Relaxed point defects in GaAl2As3 (Cc)

Each is one defect in a periodic cell, named by the atoms that it adds and removes. Nearby atoms may have rearranged, and its site needn't be the most stable one. Unless it was free, the lattice is the bulk crystal's, which may come from another functional.

Ge in place of one As atom (Al32As47Ga16Ge, charge -1), relaxed in r2SCAN:
96
Lattice="13.9019 0 0.0026 -4.6381 0 13.1066 4.6319 -12.0384 6.5546" pbc="T T T"
As 5.786 -1.011 0.816
As 12.75 -1.009 0.813
Al 5.798 -5.026 3.287
Al 12.735 -5.017 3.282
Al 2.321 -3.016 3.277
Al 9.265 -3.006 3.275
Ga 5.789 -0.998 3.279
Ga 12.747 -0.998 3.276
As 4.624 -7.022 4.104
As 11.579 -7.023 4.105
As 8.116 -4.997 4.098
As 15.054 -5.016 4.099
As 4.636 -3.014 4.1
As 11.584 -3.006 4.099
As 1.165 -1.008 4.096
As 8.109 -0.999 4.105
Ga 4.641 -11.029 6.562
Ga 11.589 -11.045 6.557
Al 8.101 -9.016 6.561
Al 15.055 -9.035 6.562
Al 4.648 -7.021 6.571
Al 11.565 -7.018 6.567
Ga 8.076 -5.075 6.577
Ga 1.154 -5.01 6.56
Al 4.646 -3.016 6.563
Al 11.584 -3.008 6.56
Al 1.158 -1.002 6.551
Al 8.092 -0.994 6.564
As 6.961 -11.053 7.373
As 13.904 -11.045 7.378
As 3.458 -9.031 7.371
As 10.433 -9.046 7.367
Ge 6.942 -7.042 7.35
As 13.892 -7.024 7.366
As 3.461 -5.011 7.372
As 10.426 -4.999 7.368
As -0.004 -2.997 7.372
As 6.963 -3 7.367
As 3.478 -1.004 7.364
As 10.417 -1.002 7.371
Al 6.935 -11.027 9.828
Al 13.895 -11.036 9.834
Al 3.489 -9.03 9.826
Al 10.42 -9.014 9.825
Ga 6.947 -7.02 9.752
Ga 13.907 -7.017 9.827
Al 3.482 -5.013 9.828
Al 10.413 -5.029 9.823
Al 0 -3.009 9.828
Al 6.94 -3.017 9.82
Ga 3.478 -0.999 9.826
Ga 10.419 -1 9.834
As 9.26 -11.027 10.643
As 16.215 -11.031 10.647
As 12.741 -9.027 10.646
As 2.324 -7.022 10.649
As 12.737 -5.014 10.64
As 9.261 -3.015 10.648
As 5.795 -9.024 10.662
As 9.255 -7.023 10.661
As 5.795 -5.021 10.654
As 2.316 -3.009 10.65
As -1.162 -1.008 10.656
As 5.797 -1.001 10.652
Ga 2.314 -11.039 13.106
Ga 9.266 -11.033 13.105
Al 5.784 -9.033 13.103
Al 12.746 -9.02 13.104
Al 2.314 -7.021 13.106
Al 9.261 -7.021 13.1
Ga -1.157 -5.032 13.098
Ga 5.782 -5.012 13.099
Al 2.316 -3.012 13.108
Al 9.266 -3.018 13.105
Al -1.176 -1.017 13.114
Al 5.792 -1.004 13.107
As 4.633 -11.042 13.928
As 11.584 -11.017 13.932
As 1.157 -9.026 13.93
As 8.101 -9.025 13.929
As 4.631 -7.024 13.926
As 11.573 -7.027 13.922
As 1.158 -5.018 13.932
As 8.101 -5.018 13.932
As -2.32 -3.03 13.926
As 4.631 -3 13.928
Al 4.623 -11.041 16.38
Al 11.576 -11.029 16.389
Al 1.163 -9.018 16.392
Al 8.103 -9.026 16.386
Ga 4.616 -7.013 16.389
Ga 11.589 -7.017 16.379
As 6.944 -11.035 17.199
As 13.896 -11.027 17.205
As 3.482 -9.044 17.198
As 10.419 -9.024 17.209

Ge in place of one As atom (Al32As47Ga16Ge, atomic moments summing to 0.6 μB), relaxed in r2SCAN:
96
Lattice="13.9019 0 0.0026 -4.6381 0 13.1066 4.6319 -12.0384 6.5546" pbc="T T T"
As 5.782 -1.005 0.82
As 12.745 -1.009 0.815
Al 5.796 -5.025 3.285
Al 12.743 -5.016 3.278
Al 2.322 -3.011 3.276
Al 9.277 -3.004 3.269
Ga 5.79 -0.998 3.282
Ga 12.75 -0.996 3.274
As 4.619 -7.022 4.094
As 11.588 -7.023 4.099
As 8.118 -4.999 4.085
As 15.06 -5.016 4.094
As 4.636 -3.013 4.098
As 11.589 -3.008 4.097
As 1.162 -1.005 4.098
As 8.108 -1.006 4.101
Ga 11.587 -11.048 6.549
Al 8.129 -9.009 6.541
Ga 8.133 -5.079 6.545
Ga 4.631 -11.032 6.554
Al 15.05 -9.038 6.555
Al 4.628 -7.039 6.551
Al 11.584 -7.015 6.556
Ga 1.157 -5.018 6.551
Al 4.649 -3.025 6.555
Al 11.599 -3.006 6.553
Al 1.162 -1.001 6.552
Al 8.107 -1.01 6.556
As 6.946 -11.016 7.38
As 13.893 -11.043 7.378
As 3.445 -9.04 7.374
As 10.434 -9.029 7.375
Ge 6.909 -7.007 7.376
As 13.899 -7.026 7.37
As 3.461 -5.013 7.376
As 10.446 -5.001 7.374
As 0.005 -3 7.373
As 6.963 -3.03 7.368
As 3.481 -1.008 7.366
As 10.424 -1.008 7.372
Al 6.939 -11.024 9.837
Al 13.897 -11.038 9.834
Al 3.485 -9.027 9.828
Al 10.424 -9.016 9.833
Ga 6.96 -7.034 9.773
Ga 13.905 -7.017 9.828
Al 3.481 -5.022 9.83
Al 10.417 -5.028 9.828
Al 0.003 -3.007 9.827
Al 6.951 -3.026 9.822
Ga 3.483 -1.003 9.823
Ga 10.42 -1.001 9.831
As 9.261 -11.027 10.645
As 16.217 -11.033 10.648
As 12.744 -9.03 10.646
As 12.74 -5.01 10.642
As 9.264 -3.014 10.649
As 5.795 -1.006 10.649
As 5.787 -9.026 10.672
As 2.315 -7.023 10.654
As 9.262 -7.022 10.666
As 5.791 -5.023 10.658
As 2.317 -3.007 10.651
As -1.165 -1.001 10.657
Ga 2.316 -11.04 13.103
Ga 9.271 -11.037 13.102
Al 5.789 -9.034 13.112
Al 12.75 -9.026 13.1
Al 2.312 -7.019 13.108
Al 9.265 -7.021 13.101
Ga -1.155 -5.026 13.095
Ga 5.788 -5.02 13.104
Al 2.316 -3.012 13.107
Al 9.267 -3.016 13.104
Al -1.172 -1 13.11
Al 5.789 -1.004 13.104
As 4.63 -11.04 13.934
As 11.587 -11.034 13.928
As 1.158 -9.03 13.926
As 8.107 -9.029 13.927
As 4.628 -7.026 13.924
As 11.575 -7.028 13.921
As 1.155 -5.015 13.933
As 8.105 -5.018 13.931
As -2.321 -3.016 13.926
As 4.631 -3.004 13.923
Al 4.627 -11.04 16.383
Al 11.58 -11.034 16.384
Al 1.155 -9.02 16.384
Al 8.113 -9.027 16.379
Ga 4.633 -7.008 16.379
Ga 11.589 -7.019 16.372
As 6.945 -11.031 17.199
As 13.896 -11.029 17.203
As 3.474 -9.025 17.195
As 10.423 -9.028 17.204
